Relaxed structures: amorphous Hf54Si37Al9 oxide

A learned potential made each cell by melting and quenching, and DFT then relaxed it at 0 K.

A cell of the glass, with its volume free (Al2Hf18O65Si13), relaxed in r2SCAN+rVV10:
98
Lattice="11.0504 0 0 0 11.0504 0 0 0 11.0504" pbc="T T T"
Al 3.666 8.105 0.124
Si 8.958 6.433 0.268
Hf 5.506 3.358 0.383
O 7.366 6.716 0.468
Si 5.93 6.046 0.574
Hf 11.037 0.806 0.747
O 3.617 3.151 0.769
O 9.441 5.027 0.913
O 2.296 8.842 0.873
O 7.092 2.344 1.02
O 4.734 7.046 1.058
O 9.563 7.658 1.135
O 10.005 10.234 1.4
O 5.7 4.906 1.809
O 10.81 2.318 2.215
Si 9.764 8.852 2.173
Hf 10.345 4.272 2.406
O 1.02 5.327 2.514
O 1.123 0.163 2.57
Si 7.52 2.296 2.561
Hf 1.959 9.399 2.731
O 8.398 0.983 2.912
O 8.347 3.659 3.021
O 2.975 7.223 3.112
O 11.021 8.369 3.139
O 3.766 10.1 3.189
O 6.817 6.622 3.282
Hf 4.857 6.044 3.375
O 8.584 8.962 3.396
O 6.201 2.304 3.489
Si 1.919 6.082 3.578
O 9.751 5.546 3.868
Hf 0.469 1.457 4.047
O 6.237 10.139 4.037
O 1.753 2.938 4.126
O 3.124 5.045 4.199
Hf 7.804 5.13 4.439
Si 4.689 10.562 4.41
Hf 8.315 10.862 4.47
O 5.758 4.661 4.646
Hf 6.879 8.186 4.566
O 4.981 7.533 4.849
O 1.735 9.197 4.802
O 4.566 1.041 4.932
O 1.222 6.665 4.918
Hf 10.303 7.213 4.903
O 10.278 10.955 4.899
O 10.11 2.617 5.054
Si 2.571 3.8 5.186
Hf 5.802 2.677 5.368
O 8.211 6.896 5.385
O 1.714 0.755 5.667
O 7.715 1.342 5.657
O 4.131 9.927 5.847
O 3.794 3.089 5.94
Hf 3.122 8.13 5.86
O 7.821 3.72 5.974
O 7.642 9.502 6.02
Si 8.893 2.444 6.102
O 1.59 4.455 6.262
Hf 0.597 10.088 6.259
O 10.363 8.522 6.404
O 10.275 5.844 6.64
Hf 3.397 0.936 6.82
O 3.459 6.706 7.246
O 5.381 1.636 7.273
Si 0.47 4.996 7.274
O 1.981 8.952 7.301
O 9.509 1.911 7.523
Si 7.502 9.416 7.674
O 5.903 9.353 8.023
O 0.649 11.027 8.039
O 8.188 8.057 8.139
O 0.1 3.789 8.228
O 1.04 6.282 8.172
O 2.394 2.069 8.284
Hf 10.02 7.39 8.27
O 8.189 10.696 8.311
O 3.592 10.657 8.462
Si 2.641 6.423 8.608
Si 5.854 1.782 8.82
Hf 0.343 1.882 8.78
Al 8.582 1.184 8.91
O 7.316 2.368 9.029
Si 4.997 10.107 9.144
O 11.04 8.679 9.309
Hf 1.667 9.611 9.339
O 2.925 5.049 9.387
O 5.808 0.376 9.616
O 4.781 2.714 9.588
O 2.761 7.666 9.662
O 9.447 6.344 9.812
Hf 2.782 3.213 10.02
O 9.867 1.215 10.101
O 5.697 5.062 10.388
O 4.701 9.252 10.439
O 1.326 0.034 10.617
O 0.978 2.584 10.593
